Relaxed structures: Pm-3m KTaO3(110) on F-43m InP(110)

1 cell of KTaO3(110) on 1 of InP(110), with [001] along [1-10]; the film is strained by +4.5% and +4.5% in the plane and −2.7% along its normal. The learned potential PET-MAD placed the film on the substrate, for up to three pairs of terminations. DFT then relaxed up to 6 Å on each side of the interface, with the rest of the substrate held and the rest of the film rigid, and the same atoms of each slab alone.

The interface (11 In, 7 K, 21 O, 11 P and 7 Ta atoms), relaxed in r2SCAN+rVV10:
57
Lattice="4.162 0 0 0 5.886 0 0 0 56" pbc="T T F"
P 2.079 4.235 7.01
In 4.16 5.468 7.671
In 2.084 2.93 9.231
P 0.002 1.466 9.331
P 2.082 4.383 11.364
In 0.002 5.865 11.424
P 0 1.472 13.471
In 2.081 2.943 13.471
In 0 0 15.552
P 2.081 4.415 15.552
P 0 1.472 17.633
In 2.081 2.943 17.633
In 0 0 19.714
P 2.081 4.415 19.714
P 0 1.472 21.795
In 2.081 2.943 21.795
P 2.093 4.402 23.885
In 0.011 5.877 23.868
P 0.024 1.492 25.93
In 2.105 2.962 26.017
In 0.039 5.675 27.789
P 2.124 4.294 28.163
O 4.022 0.762 29.786
K 1.723 2.642 30.777
O 1.901 5.722 31.444
Ta 3.768 5.846 31.398
O 3.986 4.09 32.364
O 3.942 1.365 32.629
O 1.906 2.907 33.94
Ta 3.768 2.939 33.921
K 1.773 0.001 34.03
O 3.915 4.415 35.239
O 3.923 1.438 35.309
K 1.822 2.939 36.674
O 1.822 5.882 36.674
Ta 3.903 5.882 36.674
O 3.903 1.468 38.043
O 3.903 4.41 38.043
O 1.822 2.939 39.413
Ta 3.903 2.939 39.413
K 1.822 5.882 39.413
O 3.903 1.468 40.783
O 3.903 4.41 40.783
K 1.822 2.939 42.152
O 1.822 5.882 42.152
Ta 3.903 5.882 42.152
O 3.903 1.468 43.522
O 3.903 4.41 43.522
K 1.875 0.013 44.816
O 1.754 2.947 44.886
Ta 4.053 2.973 44.906
O 3.89 1.375 46.164
O 3.833 4.096 46.461
Ta 4.022 0.028 47.451
O 1.758 5.681 47.461
K 1.89 2.7 48.105
O 3.848 0.938 48.971

The strained slab of Pm-3m KTaO3(110) alone (7 K, 21 O and 7 Ta atoms), relaxed in r2SCAN+rVV10:
35
Lattice="4.162 0 0 0 5.886 0 0 0 33.6" pbc="T T F"
O 3.983 0.8 7.238
K 1.766 2.62 8.091
O 1.902 5.652 8.815
Ta 3.804 5.853 8.795
O 3.988 4.006 9.689
O 3.946 1.333 10.068
O 1.914 2.914 11.325
Ta 3.778 2.947 11.29
K 1.793 0.009 11.415
O 3.93 4.43 12.61
O 3.933 1.444 12.709
O 1.835 0 14.053
Ta 3.916 0 14.053
K 1.835 2.943 14.053
O 3.916 1.472 15.423
O 3.916 4.415 15.423
K 1.835 0 16.792
O 1.835 2.943 16.792
Ta 3.916 2.943 16.792
O 3.916 1.472 18.162
O 3.916 4.415 18.162
O 1.835 0 19.532
Ta 3.916 0 19.532
K 1.835 2.943 19.532
O 3.916 1.472 20.901
O 3.916 4.415 20.901
K 1.888 0.017 22.196
O 1.766 2.951 22.266
Ta 4.066 2.978 22.285
O 3.903 1.379 23.543
O 3.845 4.1 23.84
Ta 4.035 0.032 24.83
O 1.771 5.685 24.84
K 1.903 2.704 25.485
O 3.861 0.942 26.35
